Relaxed structures from a DFT study of SiH3(NMe2) adsorbed on diamond(100)-(2×1), with one H on each dimer atom

They can include metastable forms and reference structures, such as a clean host or a free molecule. Learned potentials proposed many of the starting structures, and made any amorphous part.

A slab (C130H41NSi), relaxed in r2SCAN+rVV10 with the first 64 atoms held:
173
Lattice="10.0616 0 0 0 10.0616 0 0 0 29" pbc="T T F"
H 0 0.053 5.001
H 2.515 0.054 5
H 5.031 0.055 5
H 7.546 0.054 5
H 0 2.539 5.028
H 2.516 2.54 5.028
H 5.031 2.541 5.029
H 7.546 2.54 5.028
H 0 5.085 5
H 2.516 5.085 5
H 5.031 5.085 5.001
H 7.546 5.085 5
H 0 7.57 5.028
H 2.517 7.57 5.029
H 5.031 7.57 5.028
H 7.545 7.57 5.029
C 0 0.473 6.012
C 2.515 0.473 6.011
C 5.031 0.474 6.012
C 7.546 0.473 6.011
C 0 2.096 6.029
C 2.515 2.097 6.029
C 5.031 2.097 6.03
C 7.546 2.097 6.029
C 0 5.504 6.012
C 2.515 5.504 6.012
C 5.031 5.504 6.012
C 7.546 5.504 6.012
C 0 7.127 6.03
C 2.516 7.127 6.03
C 5.031 7.127 6.029
C 7.546 7.127 6.03
C 1.258 0.11 6.818
C 3.773 0.11 6.818
C 6.288 0.11 6.818
C 8.804 0.11 6.818
C 1.258 2.446 6.843
C 3.773 2.446 6.844
C 6.289 2.446 6.844
C 8.804 2.446 6.843
C 1.258 5.141 6.818
C 3.773 5.141 6.819
C 6.288 5.141 6.819
C 8.804 5.141 6.818
C 1.258 7.477 6.843
C 3.774 7.477 6.843
C 6.288 7.477 6.843
C 8.804 7.477 6.843
C 1.258 3.808 7.638
C 3.773 3.808 7.638
C 6.289 3.808 7.638
C 8.804 3.808 7.638
C 1.258 8.839 7.638
C 3.773 8.839 7.638
C 6.288 8.839 7.638
C 8.804 8.839 7.638
C 1.258 1.258 7.823
C 3.773 1.258 7.823
C 6.288 1.258 7.823
C 8.804 1.258 7.823
C 1.258 6.289 7.823
C 3.773 6.289 7.824
C 6.288 6.289 7.824
C 8.804 6.289 7.823
C 0 3.809 8.563
C 2.515 3.809 8.563
C 5.031 3.809 8.563
C 7.546 3.809 8.564
C 0 8.839 8.563
C 2.515 8.839 8.563
C 5.031 8.839 8.563
C 7.546 8.839 8.563
C 0 1.261 8.674
C 2.515 1.261 8.675
C 5.031 1.261 8.675
C 7.546 1.261 8.675
C 0 6.292 8.675
C 2.515 6.292 8.675
C 5.031 6.292 8.676
C 7.546 6.292 8.675
C 0 2.556 9.456
C 2.515 2.556 9.456
C 5.031 2.556 9.457
C 7.546 2.555 9.457
C 0 7.586 9.456
C 2.515 7.586 9.457
C 5.03 7.587 9.457
C 7.546 7.587 9.457
C 0 0.008 9.568
C 2.515 0.008 9.568
C 5.031 0.008 9.568
C 7.546 0.008 9.568
C 0 5.039 9.569
C 2.515 5.039 9.569
C 5.031 5.039 9.569
C 7.546 5.039 9.569
C 1.258 2.558 10.307
C 3.773 2.558 10.308
C 6.289 2.558 10.309
C 8.804 2.558 10.308
C 1.258 7.589 10.308
C 3.773 7.589 10.309
C 6.288 7.589 10.308
C 8.804 7.589 10.308
C 1.258 0.009 10.492
C 3.773 0.009 10.493
C 6.288 0.009 10.494
C 8.804 0.009 10.493
C 1.258 5.04 10.495
C 3.773 5.04 10.495
C 6.288 5.04 10.495
C 8.804 5.04 10.495
C 1.258 1.371 11.286
C 3.773 1.371 11.287
C 6.288 1.37 11.289
C 8.805 1.37 11.289
C 1.258 3.706 11.314
C 3.773 3.706 11.314
C 6.288 3.706 11.314
C 8.804 3.706 11.314
C 1.258 6.403 11.29
C 3.773 6.402 11.29
C 6.288 6.402 11.29
C 8.804 6.402 11.289
C 1.258 8.738 11.311
C 3.773 8.739 11.313
C 6.288 8.738 11.313
C 8.804 8.738 11.312
C 0.001 1.719 12.102
C 2.515 1.719 12.099
C 5.03 1.72 12.102
C 7.547 1.72 12.103
C 0.001 3.342 12.121
C 2.515 3.341 12.12
C 5.03 3.343 12.12
C 7.546 3.343 12.12
C 0 6.754 12.102
C 2.515 6.755 12.104
C 5.03 6.753 12.103
C 7.546 6.753 12.103
C 0.001 8.378 12.118
C 2.515 8.378 12.119
C 5.03 8.376 12.12
C 7.546 8.376 12.118
H 0.008 1.272 13.102
H 2.514 1.272 13.097
H 5.028 1.279 13.104
H 7.547 1.278 13.105
H 0.002 3.761 13.133
H 2.515 3.758 13.133
H 5.03 3.762 13.132
H 7.546 3.763 13.132
H -0.001 6.31 13.104
H 2.514 6.313 13.107
H 5.031 6.312 13.106
H 7.547 6.312 13.105
H 0.009 8.809 13.123
H 2.51 8.804 13.128
H 5.029 8.797 13.131
H 7.544 8.797 13.129
H 8.904 9.461 15.023
H 0.574 7.728 15.068
H 3.336 0.452 15.369
H 1.597 2.179 15.376
H 9.318 1.051 15.499
N 0.858 9.756 15.528
H 2.217 8.156 15.555
C 9.511 10.059 15.713
C 1.161 8.352 15.751
Si 2.035 0.879 15.943
H 9.161 9.845 16.734
H 0.935 8.029 16.778
H 2.234 1.069 17.413

A slab (C130H41NSi), relaxed in r2SCAN+rVV10 with the first 64 atoms held:
173
Lattice="10.0616 0 0 0 10.0616 0 0 0 29" pbc="T T F"
H 0 0.053 5.001
H 2.515 0.054 5
H 5.031 0.055 5
H 7.546 0.054 5
H 0 2.539 5.028
H 2.516 2.54 5.028
H 5.031 2.541 5.029
H 7.546 2.54 5.028
H 0 5.085 5
H 2.516 5.085 5
H 5.031 5.085 5.001
H 7.546 5.085 5
H 0 7.57 5.028
H 2.517 7.57 5.029
H 5.031 7.57 5.028
H 7.545 7.57 5.029
C 0 0.473 6.012
C 2.515 0.473 6.011
C 5.031 0.474 6.012
C 7.546 0.473 6.011
C 0 2.096 6.029
C 2.515 2.097 6.029
C 5.031 2.097 6.03
C 7.546 2.097 6.029
C 0 5.504 6.012
C 2.515 5.504 6.012
C 5.031 5.504 6.012
C 7.546 5.504 6.012
C 0 7.127 6.03
C 2.516 7.127 6.03
C 5.031 7.127 6.029
C 7.546 7.127 6.03
C 1.258 0.11 6.818
C 3.773 0.11 6.818
C 6.288 0.11 6.818
C 8.804 0.11 6.818
C 1.258 2.446 6.843
C 3.773 2.446 6.844
C 6.289 2.446 6.844
C 8.804 2.446 6.843
C 1.258 5.141 6.818
C 3.773 5.141 6.819
C 6.288 5.141 6.819
C 8.804 5.141 6.818
C 1.258 7.477 6.843
C 3.774 7.477 6.843
C 6.288 7.477 6.843
C 8.804 7.477 6.843
C 1.258 3.808 7.638
C 3.773 3.808 7.638
C 6.289 3.808 7.638
C 8.804 3.808 7.638
C 1.258 8.839 7.638
C 3.773 8.839 7.638
C 6.288 8.839 7.638
C 8.804 8.839 7.638
C 1.258 1.258 7.823
C 3.773 1.258 7.823
C 6.288 1.258 7.823
C 8.804 1.258 7.823
C 1.258 6.289 7.823
C 3.773 6.289 7.824
C 6.288 6.289 7.824
C 8.804 6.289 7.823
C 0 3.808 8.563
C 2.516 3.809 8.563
C 5.031 3.808 8.563
C 7.546 3.809 8.563
C 0 8.839 8.563
C 2.515 8.839 8.563
C 5.031 8.839 8.564
C 7.546 8.839 8.563
C 0 1.261 8.675
C 2.515 1.261 8.675
C 5.031 1.261 8.675
C 7.546 1.261 8.675
C 0 6.292 8.674
C 2.515 6.292 8.675
C 5.031 6.292 8.675
C 7.546 6.292 8.675
C 0 2.555 9.456
C 2.515 2.555 9.456
C 5.031 2.556 9.457
C 7.546 2.555 9.457
C 0 7.587 9.456
C 2.515 7.587 9.457
C 5.031 7.587 9.457
C 7.546 7.587 9.457
C 0 0.008 9.569
C 2.515 0.008 9.569
C 5.031 0.008 9.569
C 7.546 0.008 9.569
C 0 5.039 9.568
C 2.515 5.039 9.568
C 5.031 5.039 9.569
C 7.546 5.039 9.568
C 1.258 2.558 10.307
C 3.773 2.558 10.308
C 6.289 2.558 10.308
C 8.804 2.558 10.308
C 1.258 7.589 10.307
C 3.773 7.589 10.309
C 6.288 7.589 10.309
C 8.804 7.589 10.307
C 1.258 0.009 10.495
C 3.773 0.009 10.495
C 6.288 0.009 10.495
C 8.804 0.009 10.495
C 1.258 5.04 10.492
C 3.773 5.04 10.494
C 6.289 5.04 10.494
C 8.804 5.04 10.493
C 1.258 1.372 11.29
C 3.773 1.372 11.289
C 6.289 1.371 11.29
C 8.804 1.372 11.29
C 1.258 3.707 11.31
C 3.773 3.707 11.312
C 6.289 3.707 11.313
C 8.804 3.708 11.312
C 1.258 6.401 11.287
C 3.772 6.401 11.289
C 6.289 6.401 11.289
C 8.804 6.402 11.287
C 1.258 8.737 11.314
C 3.773 8.737 11.314
C 6.288 8.737 11.314
C 8.804 8.737 11.313
C 0 1.724 12.104
C 2.515 1.723 12.102
C 5.031 1.722 12.103
C 7.546 1.722 12.103
C 0.001 3.347 12.119
C 2.515 3.347 12.118
C 5.031 3.345 12.118
C 7.547 3.345 12.119
C 2.514 6.75 12.103
C 0 6.75 12.099
C 5.03 6.751 12.103
C 7.547 6.751 12.102
C 0 8.372 12.12
C 2.515 8.373 12.121
C 5.031 8.374 12.12
C 7.547 8.374 12.12
H 0.001 1.282 13.106
H 2.516 1.279 13.104
H 5.03 1.281 13.105
H 7.547 1.281 13.105
H 0.005 3.774 13.127
H 2.505 3.778 13.123
H 5.033 3.766 13.129
H 7.548 3.766 13.131
H 0.001 6.303 13.096
H 2.507 6.304 13.102
H 5.03 6.309 13.105
H 7.549 6.31 13.104
H 0 8.789 13.133
H 2.514 8.791 13.133
H 5.031 8.793 13.132
H 7.547 8.793 13.132
H 1.814 2.69 15.047
H 3.599 4.374 15.045
H 9.191 5.541 15.364
H 0.913 7.223 15.379
H 0.184 3.157 15.54
N 1.586 4.719 15.532
H 3.223 6.034 15.523
C 1.245 3.322 15.738
C 3 4.985 15.731
Si 0.439 5.934 15.943
H 1.462 2.981 16.761
H 3.333 4.759 16.755
H 0.239 6.13 17.413

A slab (C130H41NSi), relaxed in r2SCAN+rVV10 with the first 64 atoms held:
173
Lattice="10.0616 0 0 0 10.0616 0 0 0 29" pbc="T T F"
H 0 0.053 5.001
H 2.515 0.054 5
H 5.031 0.055 5
H 7.546 0.054 5
H 0 2.539 5.028
H 2.516 2.54 5.028
H 5.031 2.541 5.029
H 7.546 2.54 5.028
H 0 5.085 5
H 2.516 5.085 5
H 5.031 5.085 5.001
H 7.546 5.085 5
H 0 7.57 5.028
H 2.517 7.57 5.029
H 5.031 7.57 5.028
H 7.545 7.57 5.029
C 0 0.473 6.012
C 2.515 0.473 6.011
C 5.031 0.474 6.012
C 7.546 0.473 6.011
C 0 2.096 6.029
C 2.515 2.097 6.029
C 5.031 2.097 6.03
C 7.546 2.097 6.029
C 0 5.504 6.012
C 2.515 5.504 6.012
C 5.031 5.504 6.012
C 7.546 5.504 6.012
C 0 7.127 6.03
C 2.516 7.127 6.03
C 5.031 7.127 6.029
C 7.546 7.127 6.03
C 1.258 0.11 6.818
C 3.773 0.11 6.818
C 6.288 0.11 6.818
C 8.804 0.11 6.818
C 1.258 2.446 6.843
C 3.773 2.446 6.844
C 6.289 2.446 6.844
C 8.804 2.446 6.843
C 1.258 5.141 6.818
C 3.773 5.141 6.819
C 6.288 5.141 6.819
C 8.804 5.141 6.818
C 1.258 7.477 6.843
C 3.774 7.477 6.843
C 6.288 7.477 6.843
C 8.804 7.477 6.843
C 1.258 3.808 7.638
C 3.773 3.808 7.638
C 6.289 3.808 7.638
C 8.804 3.808 7.638
C 1.258 8.839 7.638
C 3.773 8.839 7.638
C 6.288 8.839 7.638
C 8.804 8.839 7.638
C 1.258 1.258 7.823
C 3.773 1.258 7.823
C 6.288 1.258 7.823
C 8.804 1.258 7.823
C 1.258 6.289 7.823
C 3.773 6.289 7.824
C 6.288 6.289 7.824
C 8.804 6.289 7.823
C 0 3.809 8.563
C 2.516 3.809 8.563
C 5.031 3.808 8.563
C 7.546 3.809 8.563
C 0 8.839 8.563
C 2.515 8.839 8.563
C 5.031 8.839 8.564
C 7.546 8.839 8.563
C 0 1.261 8.674
C 2.516 1.261 8.675
C 5.031 1.261 8.675
C 7.546 1.261 8.675
C 0 6.292 8.675
C 2.515 6.292 8.675
C 5.031 6.292 8.675
C 7.546 6.292 8.675
C 0 2.556 9.456
C 2.516 2.556 9.456
C 5.031 2.555 9.457
C 7.546 2.556 9.456
C 0 7.587 9.457
C 2.515 7.587 9.457
C 5.031 7.587 9.457
C 7.546 7.587 9.457
C 0 0.008 9.568
C 2.515 0.008 9.569
C 5.031 0.008 9.569
C 7.546 0.008 9.569
C 0 5.039 9.569
C 2.515 5.039 9.569
C 5.031 5.039 9.569
C 7.546 5.039 9.569
C 1.258 2.558 10.306
C 3.773 2.558 10.308
C 6.289 2.558 10.308
C 8.804 2.558 10.307
C 1.258 7.589 10.308
C 3.773 7.589 10.309
C 6.289 7.589 10.309
C 8.804 7.589 10.309
C 1.258 0.009 10.493
C 3.773 0.009 10.494
C 6.288 0.009 10.494
C 8.804 0.009 10.494
C 1.258 5.039 10.494
C 3.773 5.04 10.494
C 6.289 5.04 10.494
C 8.804 5.039 10.494
C 1.258 1.371 11.287
C 3.773 1.371 11.29
C 6.289 1.371 11.29
C 8.804 1.371 11.288
C 1.258 3.706 11.312
C 3.773 3.707 11.313
C 6.289 3.707 11.313
C 8.804 3.706 11.313
C 1.258 6.402 11.289
C 3.773 6.402 11.289
C 6.289 6.402 11.29
C 8.804 6.402 11.29
C 1.258 8.738 11.313
C 3.773 8.738 11.313
C 6.289 8.738 11.313
C 8.804 8.738 11.313
C 0 1.721 12.099
C 2.514 1.722 12.102
C 5.03 1.722 12.103
C 7.547 1.721 12.103
C 0 3.342 12.119
C 2.515 3.344 12.117
C 5.031 3.345 12.119
C 7.547 3.344 12.12
C 0 6.752 12.103
C 2.515 6.753 12.102
C 5.031 6.752 12.103
C 7.546 6.752 12.103
C 0 8.376 12.12
C 2.515 8.376 12.12
C 5.031 8.375 12.12
C 7.546 8.375 12.12
H 0.002 1.277 13.098
H 2.509 1.285 13.106
H 5.03 1.281 13.106
H 7.549 1.281 13.105
H 0.004 3.756 13.132
H 2.507 3.758 13.129
H 5.032 3.767 13.129
H 7.548 3.762 13.132
H 0.001 6.31 13.105
H 2.516 6.311 13.104
H 5.03 6.311 13.105
H 7.547 6.311 13.105
H 0.001 8.797 13.131
H 2.514 8.796 13.131
H 5.031 8.795 13.131
H 7.547 8.795 13.131
H 1.971 4.904 15.034
H 3.606 3.063 15.05
H 0.719 0.478 15.409
H 9.136 2.294 15.352
H 0.308 4.583 15.541
H 3.101 1.471 15.625
N 1.583 2.917 15.586
C 1.353 4.341 15.744
C 2.971 2.544 15.778
Si 0.333 1.8 15.964
H 3.341 2.795 16.783
H 1.6 4.7 16.754
H 0.077 1.613 17.426
